Relaxed structures: amorphous SiO2/HfO2 with an oxide layer of 75% Al and 25% U

Each slab has the added oxide between SiO2 below and HfO2 above. Learned potentials melted, quenched and relaxed it. DFT then relaxed only its middle, for up to 12 steps.

A slab (Al6Hf24O111Si24U2), relaxed in r2SCAN:
167
Lattice="10.5 0 0 0 10.5 0 0 0 29" pbc="T T F"
O 4.976 3.59 5.279
O 7.311 4.863 5.331
O 5.118 6.359 5.339
O 6.064 8.851 5.391
O 5.819 0.955 5.48
O 8.28 0.032 5.612
O 8.697 2.614 5.585
O 0.345 1.408 5.658
O 3.318 1.573 5.757
Si 5.746 4.946 5.795
Si 4.845 2.131 6.031
O 3.46 8.271 5.994
Si 6.719 10.214 6.016
Si 8.514 4.124 6.143
O 9.864 5.05 6.088
Si 5.002 7.804 6.069
Si 9.296 1.217 6.161
Si 1.825 1.175 6.335
O 1.703 10.051 6.341
O 1.164 7.209 6.546
Si 2.095 8.552 6.821
Si 0.31 5.913 7.12
O 5.679 4.941 7.428
O 5.481 2.404 7.541
O 1.847 2.175 7.623
O 7.958 3.794 7.639
O 5.318 7.782 7.669
O 6.62 9.999 7.653
O 9.252 0.925 7.791
O 1.253 4.799 7.853
Si 6.4 3.652 8.112
O 9.771 6.56 8.146
O 2.117 8.838 8.419
Si 1.799 3.466 8.602
Si 5.643 9.071 8.602
O 8.858 8.914 8.82
Si 8.508 0.007 8.917
O 4.357 10.012 8.92
Si 9.206 7.405 9.34
O 3.162 3.736 9.422
Si 2.99 9.47 9.636
O 0.643 3.166 9.729
O 6.333 3.448 9.712
O 7.818 6.686 9.79
O 6.359 8.834 9.979
O 7.976 0.735 10.137
O 2.051 0.11 10.315
O 10.253 7.439 10.575
O 3.179 5.98 10.801
Si 6.981 7.611 10.833
O 3.505 8.465 10.792
Si 3.271 4.384 10.919
Si 0.578 3.202 11.335
Si 6.101 3.335 11.315
O 5.661 6.837 11.308
Si 4.072 7.128 11.516
O 4.666 4.05 11.607
O 10.295 9.816 11.611
Si 1.16 0.183 11.684
O 2.015 3.842 11.838
O 8.13 8.254 11.778
O 0.535 1.685 11.934
Si 9.757 8.3 11.878
O 9.884 4.048 11.974
O 7.259 4.199 12.021
O 5.889 1.893 12.085
O 2.036 10.241 12.919
Si 8.579 4.247 12.957
O 3.888 7.147 13.1
O 3.489 2.097 13.312
O 10.337 7.78 13.257
Si 4.994 1.495 13.391
O 6.587 7.984 13.665
O 4.766 10.347 13.663
O 8.667 5.577 13.816
O 8.487 2.872 13.86
O 7.938 10.487 14.091
Al 3.074 9.945 14.241
U 9.501 1.213 14.429
O 2.336 5.164 14.43
Hf 2.376 3.244 14.467
O 0.627 2.425 14.735
Al 0.497 8.412 14.711
O 5.551 2.065 14.804
O 2.266 8.412 14.843
O 0.067 10.107 14.84
Hf 3.384 6.736 14.933
U 6.498 9.14 14.992
Al 9.041 6.235 15.399
O 4.889 7.957 15.694
O 3.104 0.302 15.804
O 10.423 7.337 15.958
O 7.842 7.476 16.017
O 3.397 3.133 16.18
O 9.361 4.784 16.318
O 6.066 10.479 16.328
O 9.06 1.209 16.411
Hf 4.684 1.495 16.493
O 4.072 5.726 16.709
Al 2.466 10.19 17.413
Al 4.054 4.147 17.529
O 0.765 9.73 17.559
O 3.219 8.696 17.703
O 5.433 2.851 17.833
Hf 4.712 7.44 17.804
Al 7.706 7.553 17.782
O 0.389 2.514 17.981
O 1.076 5.859 17.988
Hf 9.999 4.424 18.062
O 6.492 6.212 18.143
Hf 0.153 7.76 18.097
O 6.332 8.751 18.149
Hf 9.877 0.637 18.164
O 2.978 1.158 18.266
O 8.909 8.989 18.374
O 9.037 6.435 18.507
O 3.004 4.009 18.93
O 8.294 3.844 19.08
O 8.174 0.937 19.163
O 3.793 6.683 19.317
Hf 6.719 2.442 19.445
Hf 1.774 2.341 19.474
Hf 7.273 9.588 19.723
Hf 7.406 5.653 19.803
Hf 2.111 5.806 19.751
O 0.492 0.806 19.914
O 0.827 7.497 19.944
O 5.856 0.621 19.976
O 0.672 4.143 20.015
O 5.944 4.192 20.076
O 7.212 7.625 20.258
O 3.975 2.368 21.604
O 9.226 2.363 21.603
O 3.977 5.86 21.599
O 9.224 5.865 21.599
O 3.974 9.377 21.596
O 9.223 9.376 21.595
O 1.25 2.366 21.802
O 6.5 2.362 21.793
O 1.247 5.863 21.796
O 6.498 5.859 21.799
O 1.248 9.367 21.792
O 6.497 9.362 21.796
Hf 0.131 0.616 22.087
Hf 5.381 0.613 22.085
Hf 0.134 4.112 22.09
Hf 5.382 4.109 22.09
Hf 0.135 7.615 22.083
Hf 5.387 7.611 22.086
Hf 2.718 2.364 23.19
Hf 7.965 2.36 23.185
Hf 2.72 5.863 23.181
Hf 7.97 5.859 23.184
Hf 2.719 9.367 23.18
Hf 7.97 9.364 23.181
O 1.566 0.613 23.614
O 4.008 0.616 23.558
O 6.814 0.613 23.61
O 9.257 0.612 23.56
O 1.569 4.117 23.616
O 4.01 4.114 23.562
O 6.817 4.108 23.615
O 9.257 4.114 23.559
O 1.573 7.615 23.605
O 4.011 7.616 23.552
O 6.823 7.611 23.611
O 9.262 7.617 23.552

A slab (Al6Hf24O111Si24U2), relaxed in r2SCAN:
167
Lattice="10.5 0 0 0 10.5 0 0 0 30" pbc="T T F"
O 4.485 0.013 5.251
O 4.401 7.62 5.313
O 4.502 2.638 5.797
Si 3.951 9.093 5.849
O 2.312 8.982 5.891
O 3.802 5.15 5.993
Si 5.057 1.201 6.248
O 6.688 1.162 6.413
O 2.048 3.235 6.625
Si 3.596 3.694 6.641
Si 4.222 6.594 6.594
O 0.42 6.954 7.027
Si 1.615 8.083 7.1
O 8.996 0.065 7.299
O 10.227 4.294 7.25
O 5.656 6.439 7.336
O 4.698 9.013 7.313
O 8.428 6.353 7.526
O 2.917 7.122 7.509
Si 7.608 0.792 7.729
Si 0.862 3.185 7.725
O 4.47 0.941 7.765
Si 9.959 5.845 7.767
O 0.477 1.61 7.908
O 0.916 9.347 7.901
Si 10.395 0.1 8.162
O 4.059 3.789 8.189
Si 6.963 6.134 8.228
O 6.933 4.547 8.519
Si 5.059 10.08 8.461
O 8.03 2.126 8.6
O 6.671 10.283 8.628
O 1.39 3.783 9.152
O 10.414 5.994 9.282
Si 7.599 3.408 9.496
Si 3.007 3.503 9.492
O 6.81 7.202 9.465
O 10.002 10.424 9.743
O 4.282 9.976 9.86
O 3.186 1.962 9.964
O 8.981 3.845 10.246
O 6.579 3.037 10.668
Si 0.423 6.576 10.668
O 4.569 6.571 10.661
Si 3.873 0.754 10.795
O 3.215 4.44 10.774
O 10.154 7.97 10.833
O 2.007 6.81 10.868
Si 6.109 6.956 10.91
Si 9.942 9.538 11.089
O 7.014 5.69 11.421
Si 3.281 5.933 11.387
O 5.143 1.242 11.614
Si 9.669 4.071 11.681
O 0.007 5.442 11.739
O 2.919 0.206 11.933
O 8.594 9.735 11.95
Si 5.904 2.578 12.066
O 6.104 8.012 12.12
O 0.039 2.811 12.177
O 0.557 9.986 12.158
O 5.008 3.776 12.673
O 8.583 4.302 12.904
Si 7.622 5.584 12.897
O 3.341 5.977 13.035
Si 1.823 10.394 13.022
O 6.846 2.087 13.277
O 8.358 6.984 13.34
Si 8.706 10.026 13.562
O 9.306 1.04 13.673
Si 10.472 2.135 13.653
O 1.422 1.317 13.819
O 6.458 5.639 13.998
O 2.354 9.251 14.007
Hf 6.467 7.947 14.073
O 7.159 9.857 14.084
O 0.847 6.731 14.288
Hf 4.663 4.733 14.376
Al 9.735 7.23 14.475
O 9.575 8.979 14.452
Hf 2.599 7.418 14.606
O 4.69 7.264 14.732
O 10.454 3.227 14.844
O 4.716 2.763 15.092
O 2.662 4.239 15.111
U 6.768 1.642 15.345
O 7.743 3.393 15.52
Al 9.275 4.257 15.744
O 9.054 6.089 15.736
U 2.637 2.455 15.754
O 5.496 0.305 16.025
O 2.696 0.67 16.035
O 8.444 0.716 15.989
O 6.686 7.508 16.148
O 5.028 5.121 16.524
Al 5.006 6.941 16.614
O 3.173 7.339 16.604
Al 8.158 7.109 16.975
Al 9.408 10.323 17.17
O 8.96 8.631 17.376
O 1.313 2.332 17.451
O 9.55 3.989 17.451
O 0.701 6.91 17.486
O 6.331 2.224 17.572
O 0.591 10.099 17.579
Al 5.125 0.731 17.753
O 3.839 2.079 17.791
O 2.66 4.766 17.965
O 3.773 10.005 18.282
Hf 2.054 0.56 18.389
O 8.735 0.901 18.398
Hf 4.804 3.86 18.355
Hf 2.38 6.765 18.398
O 5.126 7.327 18.413
Hf 8.175 2.836 18.597
Hf 0.798 4.041 18.59
O 8.188 6.617 18.667
O 6.249 10.21 18.7
O 6.763 4.417 18.905
Hf 10.126 7.805 18.97
O 0.614 5.75 19.697
O 1.544 8.209 19.689
O 9.986 2.937 19.775
O 4.483 5.265 19.841
Hf 6.428 6.255 19.754
Hf 4.888 8.991 19.754
O 9.617 9.617 20.027
Hf 7.766 10.422 19.961
O 2.023 3.43 20.118
O 7.4 1.951 20.194
O 4.811 2.785 20.269
O 1.684 0.667 20.356
O 6.891 8.401 20.515
O 4.51 0.085 20.815
O 9.71 7.4 20.979
O 4.137 7.745 21.148
Hf 0.761 2.33 21.319
Hf 3.538 4.067 21.378
O 6.859 6.031 21.706
Hf 0.33 9.275 21.71
Hf 6.128 2.303 21.761
Hf 0.458 5.87 21.771
O 6.995 0.252 21.892
O 2.45 5.622 22.037
Hf 3.354 0.531 22.272
O 0.043 3.956 22.318
O 0.002 0.788 22.415
O 2.601 2.459 22.444
Hf 8.216 7.574 22.353
O 5.235 4.083 22.546
O 8.023 2.662 22.61
O 2.068 9.586 22.575
O 0.982 7.497 22.823
Hf 3.073 7.655 22.827
O 9.158 9.253 22.971
O 5.07 1.274 23.096
O 9.279 5.996 23.059
Hf 8.792 0.912 23.53
O 4.19 9.387 23.527
Hf 6.109 9.838 23.509
Hf 5.877 5.796 23.569
Hf 8.916 4.039 23.744
O 6.675 7.867 23.679
O 4.123 6.527 24.071
O 7.262 4.797 24.543
O 9.514 2.383 24.649
O 7.349 0.22 24.7

A slab (Al6Hf24O111Si24U2), relaxed in r2SCAN:
167
Lattice="10.5 0 0 0 10.5 0 0 0 29" pbc="T T F"
O 0.985 2.749 5.245
O 1.237 5.369 5.372
O 4.037 5.784 5.443
O 2.121 0.061 5.619
O 10.129 0.573 5.62
O 2.299 7.861 5.597
O 9.185 4.072 5.828
Si 0.334 4.105 5.942
O 6.572 4.59 5.931
Si 2.515 6.272 5.92
O 8.583 8.67 5.924
Si 1.067 1.28 5.954
O 7.373 2.01 6.007
O 6.233 7.219 5.991
Si 5.492 5.781 6.257
Si 7.741 3.559 6.458
Si 1.964 9.177 6.494
Si 9.562 9.841 6.532
O 6.373 9.893 6.464
Si 7.108 8.425 6.623
Si 7.122 0.737 7.022
O 0.416 9.106 7.044
O 8.574 0.166 7.549
O 1.441 1.63 7.523
O 0.587 4.054 7.543
O 2.531 6.176 7.537
O 5.068 5.57 7.817
O 2.905 9.26 7.82
O 7.752 3.458 8.114
O 3.155 3.699 8.088
O 7.347 8.009 8.183
O 6.284 1.317 8.278
Si 1.657 3.068 8.259
Si 3.575 5.255 8.372
Si 6.425 2.813 8.872
Si 2.797 9.467 9.431
O 5.319 3.462 9.662
Si 7.843 7.904 9.709
O 1.179 3.066 9.803
O 1.199 9.529 9.772
O 3.568 0.31 9.945
O 3.445 5.608 9.924
O 7.593 6.339 10.083
O 9.391 8.262 10.076
O 1.186 6.919 10.286
O 3.423 8.21 10.285
O 6.918 8.947 10.531
O 9.766 4.905 10.628
Si 0.438 8.33 10.558
O 7.52 1.098 10.754
Si 2.753 6.785 10.774
Si 0.271 3.65 11.008
O 7.539 3.732 11.029
Si 8.239 5.209 11.021
O 9.761 2.424 11.444
Si 3.861 0.659 11.522
Si 6.897 10.242 11.485
Si 8.169 2.337 11.583
O 5.363 0.058 11.895
O 3.773 2.173 12.022
O 0.723 8.591 12.146
O 1.146 4.133 12.226
O 2.843 6.415 12.338
O 2.659 10.384 12.3
O 7.926 5.792 12.548
O 7.952 9.932 12.697
O 7.682 2.093 13.113
Si 1.404 9.755 13.073
O 0.061 0.193 13.308
Al 1.752 5.382 13.257
Al 3.752 2.958 13.548
O 5.403 3.584 13.838
Si 9.153 10.004 13.778
U 6.647 5.819 14.113
O 0.531 6.25 14.149
O 6.272 7.799 14.082
O 2.655 4.19 14.32
O 9.453 8.491 14.258
O 2.003 9.415 14.547
O 5.986 0.251 14.798
O 7.757 4.102 14.824
O 3.368 1.78 14.871
U 6.638 2.168 14.864
O 8.694 0.487 15.019
Si 10.048 7.173 14.993
O 8.685 6.271 15.433
Al 6.129 9.05 15.37
O 5.694 5.762 15.622
O 0.06 3.521 15.927
Hf 3.008 10.445 15.933
Hf 2.096 3.077 15.973
O 1.242 1.168 16.117
Al 9.005 4.464 16.122
O 4.572 9.01 16.246
Hf 9.82 1.488 16.308
O 5.539 2.438 16.374
O 0.129 7.556 16.444
O 7.413 8.674 16.469
O 8.254 2.787 16.767
O 2.971 3.915 17.52
O 3.279 1.247 17.613
Hf 8.086 7.296 17.64
O 2.424 9.321 17.647
O 9.031 5.338 17.694
O 9.469 0.694 17.975
O 2.664 6.705 17.954
O 6.029 6.998 18.014
Hf 4.264 8.036 18.079
O 6.232 4.042 18.244
Hf 0.976 7.878 18.239
Al 7.437 2.748 18.34
Hf 4.535 2.709 18.394
O 9.462 8.322 18.611
O 6.308 1.476 18.749
O 0.859 4.054 19.318
O 4.641 9.56 19.273
Hf 2.484 0.287 19.391
Hf 2.474 5.185 19.362
Hf 5.906 5.567 19.494
O 8.416 3.261 19.65
Hf 9.593 4.839 19.598
Hf 9.643 10.136 19.591
Al 6.076 0.007 19.728
O 4.234 4.231 19.747
O 1.049 9.264 19.71
O 7.831 6.358 19.81
O 0.788 6.55 19.823
O 7.689 9.893 19.81
O 0.86 1.275 19.915
O 4.29 6.804 19.912
O 4.078 1.54 20.002
O 2.552 0.282 21.572
O 6.061 0.286 21.57
O 9.562 0.285 21.565
O 2.55 5.534 21.574
O 6.059 5.539 21.57
O 9.557 5.538 21.576
O 2.555 2.806 21.772
O 6.057 2.81 21.762
O 9.556 2.813 21.764
O 2.565 8.059 21.769
O 6.064 8.062 21.76
O 9.567 8.06 21.768
Hf 0.803 1.692 22.055
Hf 4.307 1.695 22.057
Hf 7.809 1.694 22.051
Hf 0.814 6.943 22.062
Hf 4.314 6.946 22.055
Hf 7.813 6.945 22.056
Hf 2.555 4.277 23.157
Hf 6.059 4.279 23.151
Hf 9.556 4.278 23.157
Hf 2.565 9.528 23.157
Hf 6.066 9.527 23.152
Hf 9.567 9.531 23.153
O 0.808 0.317 23.526
O 4.31 0.319 23.525
O 7.818 0.319 23.521
O 0.808 5.567 23.534
O 4.306 5.569 23.523
O 7.805 5.571 23.529
O 0.802 3.126 23.584
O 4.31 3.13 23.582
O 7.805 3.128 23.58
O 0.818 8.375 23.589
O 4.32 8.378 23.584
O 7.813 8.378 23.582

A slab (Al6Hf24O111Si24U2), relaxed in r2SCAN:
167
Lattice="10.5 0 0 0 10.5 0 0 0 29" pbc="T T F"
O 5.09 1.649 5.241
O 3.092 10.142 5.224
O 2.459 2.173 5.257
O 7.808 2.2 5.506
O 2.63 7.328 5.531
Si 3.602 1.123 5.727
O 10.441 2.784 5.821
O 6.095 4.151 5.768
O 2.141 4.635 5.915
O 9.418 0.23 5.985
Si 6.279 2.517 5.958
O 0.182 6.115 5.977
Si 3.26 8.761 6.074
Si 1.507 3.139 6.154
Si 9.194 1.832 6.283
Si 1.749 6.162 6.307
O 4.846 8.746 6.298
O 8.343 5.433 6.414
O 9.32 8.074 6.541
O 6.265 6.781 6.713
Si 6.777 5.261 6.758
O 7.219 9.412 6.836
Si 9.443 6.507 6.913
Si 8.832 9.543 6.937
Si 6.088 8.315 7.204
O 3.617 1.126 7.357
O 6.202 2.205 7.557
O 2.619 8.9 7.552
O 1.699 2.822 7.748
O 8.988 1.961 7.907
O 1.749 6.509 7.914
O 6.53 4.688 8.258
Si 3.077 2.262 8.384
O 9.324 9.931 8.436
O 4.138 3.494 8.485
O 9.465 6.393 8.544
Si 5.746 3.326 8.635
Si 2.61 7.685 8.626
O 5.972 8.357 8.836
O 3.969 6.852 8.94
Si 8.995 0.87 9.158
Si 5.485 7.081 9.666
O 2.792 1.485 9.761
O 6.973 6.373 9.871
Si 8.585 6.712 9.86
O 7.576 0.698 9.969
O 1.924 8.242 9.961
O 8.78 8.278 10.228
O 10.083 1.294 10.284
O 5.915 3.091 10.252
O 9.376 6.023 11.041
O 10.33 3.704 11.214
Si 2.721 1.229 11.349
O 5.215 7.392 11.25
Si 7.339 0.28 11.545
O 4.359 4.922 11.46
Si 1.849 8.661 11.516
Si 5.041 3.451 11.594
Si 10.386 2.155 11.658
O 2.632 10.105 11.659
Si 9.154 8.618 11.767
O 6.221 9.594 11.805
O 3.937 2.207 11.923
O 0.283 8.559 12.027
O 1.419 1.812 12.072
Si 9.79 4.93 12.137
O 8.747 10.137 12.058
O 6.865 1.484 12.438
O 2.621 7.475 12.373
Si 6.341 8.094 12.384
Al 4.186 6.397 12.509
O 7.931 7.76 12.557
O 8.441 4.558 12.939
O 9.467 2.014 12.963
O 0.454 5.512 13.047
O 5.716 3.579 13.098
Hf 7.772 2.856 13.607
O 5.45 7.391 13.562
Al 1.713 6.453 13.664
O 3.258 5.572 13.82
U 3.714 3.451 14.386
O 1.32 7.496 14.948
O 4.029 1.587 15.043
O 2.037 3.436 15.032
O 7.541 8.526 15.38
O 7.618 3.082 15.559
O 5.033 4.301 15.611
U 6.008 7.771 15.985
O 5.235 9.624 15.973
O 9.945 9.829 16.175
Al 4.081 0.393 16.34
Al 6.632 4.292 16.322
Hf 0.966 8.662 16.388
O 7.242 5.951 16.48
O 2.638 9.866 16.671
O 4.479 7.02 16.951
O 9.825 7.763 17.724
Hf 8.722 9.849 17.718
O 4.444 1.289 17.83
O 9.683 1.197 17.943
O 1.339 4.981 17.885
O 7.208 0.785 18.042
O 6.555 3.88 18.012
O 7.094 8.135 18.01
O 9.159 4.466 18.11
O 1.955 7.987 18.139
Hf 2.966 5.994 18.31
Hf 8.395 6.32 18.282
Hf 8.297 2.621 18.446
O 3.756 4.098 18.375
O 2.104 0.959 18.533
Al 2.783 9.738 18.559
Al 3.202 2.397 18.83
O 4.45 9.447 19.15
O 9.812 9.672 19.433
Hf 5.744 0.803 19.47
Hf 0.335 4.495 19.527
Hf 0.414 1.042 19.59
Hf 5.421 4.243 19.63
O 4.56 6.219 19.604
Hf 0.458 7.91 19.615
Hf 5.786 7.94 19.635
O 9.761 6.275 19.84
O 9.737 2.728 19.893
O 7.082 6.19 19.881
O 4.517 2.435 20.049
O 1.776 2.867 19.97
O 7.034 2.562 20.054
O 1.836 6.188 20.056
O 1.779 9.576 20.081
O 6.863 9.64 20.138
O 0.619 0.915 21.697
O 5.868 0.91 21.709
O 0.614 4.411 21.698
O 5.864 4.405 21.711
O 0.616 7.913 21.699
O 5.865 7.901 21.711
O 3.148 0.91 21.893
O 8.396 0.908 21.903
O 3.144 4.414 21.895
O 8.391 4.405 21.911
O 3.146 7.913 21.895
O 8.394 7.907 21.906
Hf 2.03 2.661 22.177
Hf 7.28 2.655 22.198
Hf 2.029 6.162 22.179
Hf 7.279 6.157 22.197
Hf 2.031 9.662 22.179
Hf 7.283 9.658 22.193
Hf 4.614 0.908 23.29
Hf 9.872 0.909 23.288
Hf 4.613 4.41 23.291
Hf 9.871 4.407 23.29
Hf 4.613 7.909 23.291
Hf 9.87 7.909 23.289
O 0.667 2.662 23.655
O 3.467 2.661 23.706
O 5.91 2.656 23.67
O 8.724 2.655 23.723
O 0.666 6.16 23.656
O 3.467 6.163 23.711
O 5.91 6.154 23.67
O 8.725 6.16 23.719
O 0.665 9.664 23.654
O 3.466 9.66 23.714
O 5.909 9.658 23.66
O 8.723 9.66 23.719

A slab (Al6Hf24O111Si24U2), relaxed in r2SCAN:
167
Lattice="10.5 0 0 0 10.5 0 0 0 29" pbc="T T F"
O 4.387 8.602 5.243
O 2.157 7.042 5.383
O 7.006 9.18 5.409
O 1.742 9.541 5.462
O 4.971 0.527 5.654
O 9.665 8.575 5.671
Si 2.89 8.423 5.819
Si 5.517 9.542 5.96
O 5.868 2.868 6.098
O 2.182 4.626 6.123
O 10.315 5.756 6.063
O 10.125 0.453 6.191
O 7.888 6.806 6.167
Si 8.16 8.385 6.242
O 8.047 4.34 6.268
Si 0.329 9.527 6.281
O 3.144 2.26 6.406
Si 1.388 6 6.361
Si 4.702 1.822 6.565
O 0.4 2.81 6.582
Si 8.85 5.644 6.732
Si 1.938 3.24 6.886
Si 7.188 3.207 6.99
O 8.286 2.009 7.145
Si 9.874 1.693 7.163
O 3.113 8.473 7.436
O 5.635 9.435 7.573
O 8.072 8.752 7.836
O 0.643 9.047 7.819
O 1.496 6.551 7.892
O 4.987 1.571 8.157
O 8.966 5.626 8.355
Si 1.843 8.073 8.36
O 1.97 3.516 8.471
O 6.578 3.609 8.459
O 10.328 1.296 8.648
Si 6.776 9.222 8.7
Si 5.479 2.658 9.268
O 4.147 3.408 9.847
O 7.287 10.334 9.793
O 9.719 3.533 9.92
Si 9.236 5.1 9.854
O 2.161 8.236 9.869
O 6.367 8.183 9.932
Si 2.541 3.522 9.966
Si 0.018 2.107 10.08
O 1.602 2.302 10.532
O 6.124 1.949 10.558
O 10.377 5.992 10.593
O 7.825 5.325 10.654
O 2.219 4.824 10.87
Si 6.963 9.28 11.04
O 9.977 1.323 11.406
Si 1.998 8.598 11.412
Si 1.121 5.742 11.636
O 0.767 9.605 11.627
O 8.275 8.799 11.846
O 3.287 9.372 11.895
Si 7.064 5.115 12.042
Si 5.928 2.292 12.13
O 5.992 3.935 12.083
O 1.778 7.154 12.104
O 5.957 9.754 12.175
Si 0.225 0.352 12.48
O 4.534 1.722 12.688
O 6.249 6.377 12.692
O 0.528 5.114 12.996
Al 4.574 9.238 12.99
O 7.24 1.936 13.056
O 8.244 4.817 13.151
O 1.425 1.116 13.376
Si 8.738 8.887 13.403
O 9.682 10.23 13.557
Al 3.273 1.09 13.68
O 4.04 5.079 13.681
Al 9.611 5.814 13.736
O 9.507 7.516 13.703
Si 5.163 6.216 13.889
O 4.408 7.689 13.899
O 9.881 2.66 14.424
O 3.792 10.032 14.405
O 7.563 9.122 14.515
U 8.019 3.08 14.663
O 2.96 2.349 14.866
Al 1.114 2.217 14.968
O 6.289 3.451 15.01
Hf 3.33 4.295 15.331
O 1.402 8.789 15.338
O 9.512 5.312 15.43
O 5.71 6.053 15.402
Hf 3.245 8.26 15.526
O 2.393 6.282 15.626
O 1.374 3.881 15.796
O 8.098 1.378 15.932
O 0.673 0.948 16.159
Hf 7.285 9.944 16.267
O 5.577 0.475 16.426
Hf 0.636 5.654 16.429
Al 9.573 1.311 16.873
Hf 0.655 9.487 16.957
Al 5.285 6.024 17.089
O 4.15 4.528 17.159
O 4.199 7.475 17.182
O 9.233 10.078 17.21
O 6.867 8.392 17.419
O 0.065 7.536 17.452
O 9.864 2.839 17.582
O 6.812 3.125 17.776
O 2.597 9.398 17.771
Hf 5.627 1.588 18.008
O 3.424 2.057 18.02
O 0.817 5.219 18.425
O 6.227 5.834 18.511
O 6.994 0.304 18.689
O 0.826 0.442 18.91
Hf 3.404 7.739 19.037
Hf 3.408 3.968 19.128
O 3.351 5.869 19.248
U 2.615 0.616 19.277
Hf 10.236 3.637 19.278
Hf 7.067 4.295 19.337
O 8.948 5.306 19.292
Hf 10.232 6.916 19.317
Hf 6.929 8.938 19.269
O 4.428 0.335 19.457
O 1.715 2.886 19.822
O 5.126 3.179 19.802
O 8.669 8.075 19.837
O 1.502 7.894 19.853
O 5.123 8.208 19.875
O 8.534 2.868 19.961
O 3.332 4.228 21.518
O 6.834 4.224 21.517
O 10.331 4.227 21.517
O 3.338 9.473 21.513
O 6.833 9.477 21.515
O 10.339 9.478 21.512
O 3.335 1.7 21.704
O 6.83 1.699 21.708
O 10.332 1.702 21.71
O 3.333 6.948 21.714
O 6.837 6.947 21.705
O 10.329 6.951 21.711
Hf 1.583 2.817 21.997
Hf 5.081 2.819 21.999
Hf 8.581 2.817 21.999
Hf 1.582 8.064 21.996
Hf 5.085 8.065 21.997
Hf 8.582 8.067 21.996
Hf 3.335 0.229 23.095
Hf 6.831 0.231 23.099
Hf 10.334 0.229 23.097
Hf 3.329 5.479 23.104
Hf 6.833 5.481 23.101
Hf 10.328 5.479 23.102
O 1.587 1.375 23.52
O 5.08 1.38 23.526
O 8.58 1.38 23.526
O 1.58 4.183 23.472
O 5.079 4.187 23.474
O 8.58 4.187 23.472
O 1.576 6.625 23.526
O 5.085 6.628 23.524
O 8.578 6.631 23.531
O 1.587 9.433 23.468
O 5.086 9.436 23.47
O 8.586 9.44 23.464
